Relaxed surfaces of PtInAs3Ca2Ga (P3m1)

Miller indices refer to the conventional cell with roughly a = 4.1 Å, c = 12.3 Å. A slab's termination, or an adsorbate's site, needn't be the most stable one. Unless it was free, the lattice is the bulk crystal's, which may come from another functional.

A (10-10) slab (18 As, 12 Ca, 6 Ga, 6 In and 6 Pt atoms), relaxed in r2SCAN+rVV10 with the first 20 atoms held:
48
Lattice="8.2601 0 0 0 12.4909 0 0 0 25.7502" pbc="T T F"
In 2.065 1.423 11.087
In 6.195 1.423 11.087
As 2.065 6.375 11.087
As 6.195 6.375 11.087
Pt 0 0.081 12.279
Pt 4.13 0.081 12.279
As 0 2.709 12.279
As 4.13 2.709 12.279
As 0 10.106 12.279
As 4.13 10.106 12.279
Ca 2.065 4.642 13.471
Ca 6.195 4.642 13.471
Ca 2.065 8.101 13.471
Ca 6.195 8.101 13.471
Ga 2.065 11.375 13.471
Ga 6.195 11.375 13.471
In 0 1.423 14.663
In 4.13 1.423 14.663
As 0 6.375 14.663
As 4.13 6.375 14.663
In 4.133 1.259 7.501
In 8.257 1.259 7.501
As 2.065 2.756 8.641
As 6.195 2.757 8.646
Pt 2.065 0.106 8.76
Pt 6.195 0.098 8.767
As 2.065 10.162 8.819
As 6.195 10.159 8.848
Ga 0.01 11.334 9.94
Ga 4.12 11.334 9.94
Ca 0.009 4.506 9.992
Ca 4.121 4.506 9.992
Ca 0.01 8.212 10.023
Ca 4.12 8.212 10.023
Pt 2.065 0.006 15.746
As 6.195 9.987 15.789
Pt 6.195 12.483 15.769
As 2.065 9.957 15.934
As 6.195 2.5 16.022
As 2.065 2.521 16.077
As 2.065 6.315 16.118
Ga 0.019 11.467 16.777
Ga 4.111 11.467 16.777
Ca 4.264 4.388 16.976
Ca 8.126 4.388 16.976
Ca 4.285 8.151 17.046
Ca 8.105 8.151 17.046
As 6.195 6.26 18.065

A (10-10) slab (18 As, 12 Ca, 6 Ga, 6 In and 6 Pt atoms), relaxed in r2SCAN+rVV10 with the first 16 atoms held:
48
Lattice="8.2601 0 0 0 12.4909 0 0 0 24.558" pbc="T T F"
Pt 2.065 0.081 11.087
Pt 6.195 0.081 11.087
As 2.065 2.709 11.087
As 6.195 2.709 11.087
As 2.065 10.106 11.087
As 6.195 10.106 11.087
Ca 0 4.642 12.279
Ca 4.13 4.642 12.279
Ca 0 8.101 12.279
Ca 4.13 8.101 12.279
Ga 0 11.375 12.279
Ga 4.13 11.375 12.279
In 2.065 1.423 13.471
In 6.195 1.423 13.471
As 2.065 6.375 13.471
As 6.195 6.375 13.471
As 5.202 2.248 7.114
As 7.712 2.398 7.312
Pt 0.029 0.05 7.626
Pt 4.372 0.059 7.604
As 4.031 10.147 7.639
As 8.219 10.121 7.591
Ga 6.254 11.291 8.707
Ga 2.089 11.421 8.674
Ca 1.838 4.497 8.773
Ca 6.114 4.542 8.798
Ca 1.963 8.197 8.78
Ca 6.081 8.189 8.781
As 3.967 6.291 9.706
In 4.147 1.411 9.814
As 8.141 6.358 9.769
In 8.242 1.405 9.86
Pt 4.108 0.044 14.459
Pt 8.232 0.042 14.485
As 0.442 10.093 14.622
As 4.556 10.097 14.651
As 0.232 2.488 14.991
As 4.373 2.456 15.073
Ca 2.546 4.42 15.743
As 0.661 6.377 15.704
As 4.795 6.383 15.702
Ca 2.619 8.322 15.729
Ca 6.754 8.33 15.718
Ga 2.139 11.608 15.73
Ga 6.257 11.633 15.746
Ca 6.673 4.42 15.752
In 4.221 0.522 17.396
In 0.143 0.605 17.383

A (01-11) slab (18 As, 12 Ca, 6 Ga, 6 In and 6 Pt atoms), relaxed in r2SCAN+rVV10 with the first 18 atoms held:
48
Lattice="8.2601 0 0 -2.065 12.9929 0 0 0 25.3356" pbc="T T F"
Ga 0 12.249 10.949
Ga 4.13 12.249 10.949
In 0 2.025 11.396
In 4.13 2.025 11.396
Ca 0 9.101 11.85
Ca 4.13 9.101 11.85
As 2.065 3.588 12.188
As 6.195 3.588 12.188
Ca 0 5.775 12.802
Ca 4.13 5.775 12.802
Pt 2.065 1.062 12.912
Pt 6.195 1.062 12.912
As 2.065 7.77 13.471
As 6.195 7.77 13.471
As 0 11.685 13.59
As 4.13 11.685 13.59
Ga 0 0.24 14.387
Ga 4.13 0.24 14.387
Ga 2.074 11.607 7.457
In 2.073 0.565 7.864
In 6.185 0.577 7.869
As 0.003 2.349 8.478
As 4.127 2.32 8.552
Ca 2.108 8.119 8.658
Ca 6.236 8.21 8.778
Ca 2.073 4.47 9.38
Ca 6.22 4.479 9.37
Pt -0.005 0.046 9.592
Pt 4.126 0.04 9.772
As 0.045 6.592 9.777
As 4.173 6.582 9.774
As 2.086 10.616 9.995
As 6.216 10.674 10.249
In 5.853 2.938 14.883
In 1.771 2.977 14.864
Ca 1.594 10.185 15.376
Ca 5.704 10.196 15.403
As -0.645 8.227 15.579
As 3.499 8.208 15.561
As -0.365 4.377 15.798
As 3.767 4.287 15.986
Ca 1.569 6.334 16.15
Ca 5.7 6.315 16.123
Pt -0.286 1.916 16.186
Pt 3.785 1.816 16.287
As 2.423 12.546 17.03
As 6.048 12.647 17.039
Ga 0.115 12.889 17.046

A (10-11) slab (9 As, 6 Ca, 3 Ga, 3 In and 3 Pt atoms), relaxed in r2SCAN+rVV10 with the first 8 atoms held:
24
Lattice="4.1301 0 0 2.065 12.9929 0 0 0 23.7508" pbc="T T F"
Ca 4.13 3.149 10.949
In 4.13 12.72 11.209
As 2.065 8.731 11.307
Ca 4.13 6.475 11.901
Pt 2.065 11.101 11.985
As 2.065 4.488 12.572
As 4.13 0.635 12.709
Ga 4.13 9.623 12.802
In 4.13 0.889 7.441
Ca 2.065 3.982 7.764
As 4.13 9.903 7.976
Ca 2.065 7.663 8.544
Pt 4.13 12.244 8.574
As 4.13 5.588 8.916
As 2.065 1.666 9.358
Ga 2.065 10.74 9.366
Ca 2.065 1.856 14.468
As 4.13 7.748 14.711
As 4.13 3.842 14.847
In 2.065 12.05 14.822
Ca 2.065 5.749 15.276
Pt 4.13 10.225 15.266
Ga 2.065 9.015 15.859
As 4.13 12.446 16.442

A (10-13) slab (24 As, 16 Ca, 8 Ga, 8 In and 8 Pt atoms), relaxed in r2SCAN+rVV10 with the first 22 atoms held:
64
Lattice="8.2601 0 0 2.065 16.4669 0 0 0 25.5133" pbc="T T F"
As 2.065 5.335 10.845
As 6.195 5.335 10.845
Ca 4.13 14.549 10.902
Ca 8.26 14.549 10.902
As 4.13 11.529 11.451
As 8.26 11.529 11.451
In 4.13 9.001 12.423
In 8.26 9.001 12.423
Pt 2.065 7.205 12.452
Pt 6.195 7.205 12.452
Ga 4.13 5.521 12.577
Ga 8.26 5.521 12.577
As 2.065 15.088 12.936
As 6.195 15.088 12.936
Ca 2.065 0.707 13.156
Ca 6.195 0.707 13.156
As 4.13 3.004 13.558
As 8.26 3.004 13.558
Ca 2.065 12.219 13.615
Ca 6.195 12.219 13.615
As 2.065 9.199 14.165
As 6.195 9.199 14.165
As 3.968 3.355 7.398
Ca 2.097 5.567 7.945
As 1.767 2.461 8.01
Ca 5.861 5.584 7.959
Ca 4.272 0.423 8.202
As 8.102 7.608 8.24
As 4.013 7.795 8.297
As 9.577 13.671 8.282
As 7.07 13.779 8.253
Ca 8.221 0.057 8.387
In 6.359 11.487 9.451
In 2.012 11.436 9.565
Pt 4.262 9.754 9.733
Pt 8.312 9.514 9.765
Ga 2.071 7.955 9.935
Ga 6.148 7.951 9.912
As 2.127 0.987 10.076
As 6.258 1.114 10.088
Ca 4.159 3.094 10.446
Ca 8.3 3.07 10.556
Pt 4.14 5.064 15.028
Pt 8.275 5.057 15.026
Ga 2.08 3.526 15.147
Ga 6.199 3.53 15.145
In 2.074 6.776 15.292
In 6.206 6.77 15.282
As 4.131 12.445 15.787
As 8.259 12.456 15.781
Ca 2.07 14.503 15.938
Ca 6.19 14.504 15.94
Ca 4.13 9.715 16.166
Ca 8.257 9.727 16.166
As 2.066 0.222 16.323
As 6.196 0.21 16.342
As 4.141 6.776 17.058
As 8.265 6.779 17.059
Ga 4.131 1.253 17.255
Ga 8.262 1.254 17.25
Pt 2.067 2.6 17.43
Pt 6.197 2.599 17.427
In 4.132 4.241 17.822
In 8.262 4.241 17.818

A (10-12) slab (36 As, 24 Ca, 12 Ga, 12 In and 12 Pt atoms), relaxed in r2SCAN+rVV10 with the first 36 atoms held:
96
Lattice="12.3902 0 0 4.1301 14.3942 0 0 0 27.6778" pbc="T T F"
As 4.13 1.205 11.722
As 8.26 1.205 11.722
As 12.39 1.205 11.722
As 6.195 7.402 12.295
As 10.325 7.402 12.295
As 14.455 7.402 12.295
Ca 4.13 9.735 12.333
Ca 8.26 9.735 12.333
Ca 12.39 9.735 12.333
As 6.195 11.825 12.51
As 10.325 11.825 12.51
As 14.455 11.825 12.51
In 4.13 3.505 13.153
In 8.26 3.505 13.153
In 12.39 3.505 13.153
Pt 2.065 5.263 13.52
Pt 6.195 5.263 13.52
Pt 10.325 5.263 13.52
Ca 2.065 0.12 13.718
Ca 6.195 0.12 13.718
Ca 10.325 0.12 13.718
Ga 4.13 6.893 13.96
Ga 8.26 6.893 13.96
Ga 12.39 6.893 13.96
As 2.065 2.982 14.826
As 6.195 2.982 14.826
As 10.325 2.982 14.826
As 4.13 9.18 15.399
As 8.26 9.18 15.399
As 12.39 9.18 15.399
Ca 6.195 11.512 15.437
Ca 10.325 11.512 15.437
Ca 14.455 11.512 15.437
As 4.13 13.602 15.614
As 8.26 13.602 15.614
As 12.39 13.602 15.614
Ca 10.323 11.201 7.894
Ca 6.158 11.317 8.031
Ca 14.49 11.321 8.033
As 5.382 14.129 8.237
As 15.29 14.128 8.225
As 10.324 13.841 8.505
As 4.13 9.834 9.213
As 8.241 9.869 9.206
As 12.405 9.872 9.206
As 4.127 5.509 9.321
As 8.262 5.512 9.321
As 12.385 5.545 9.31
Ca 6.194 7.805 9.31
Ca 10.317 7.831 9.33
Ca 14.453 7.817 9.304
In 6.208 1.607 9.838
In 2.027 1.644 9.893
In 10.387 1.645 9.88
Pt 4.15 3.356 10.406
Pt 8.29 3.356 10.404
Pt 12.41 3.448 10.464
Ca 8.353 12.816 10.601
Ca 12.296 12.818 10.603
Ca 4.129 12.795 10.709
Ga 2.08 5.1 10.872
Ga 6.199 5.075 10.864
Ga 10.315 5.096 10.872
In 1.859 5.143 16.358
In 10.118 5.141 16.36
In 5.987 5.153 16.353
Pt 3.897 6.902 16.477
Pt 8.032 6.9 16.477
Pt 12.159 6.897 16.476
Ca 3.706 2.078 16.84
Ca 7.843 2.081 16.836
Ca 11.974 2.084 16.836
Ga 6.011 8.348 16.915
Ga 10.141 8.345 16.916
Ga 14.268 8.344 16.919
As 5.584 0.248 17.514
As 9.717 0.248 17.511
As 1.449 0.255 17.533
As 3.94 4.74 18.054
As 8.065 4.742 18.054
As 12.199 4.743 18.057
Ca 7.731 13.078 18.55
Ca 11.865 13.08 18.548
Ca 15.993 13.076 18.554
As 5.778 11.067 18.778
As 9.908 11.079 18.791
As 14.041 11.075 18.796
In 3.77 6.911 19.43
In 7.898 6.912 19.433
In 12.028 6.914 19.436
Pt 5.834 8.569 19.388
Pt 9.962 8.572 19.389
Pt 14.096 8.57 19.392
Ga 3.753 9.878 19.634
Ga 7.88 9.882 19.61
Ga 12.01 9.881 19.579
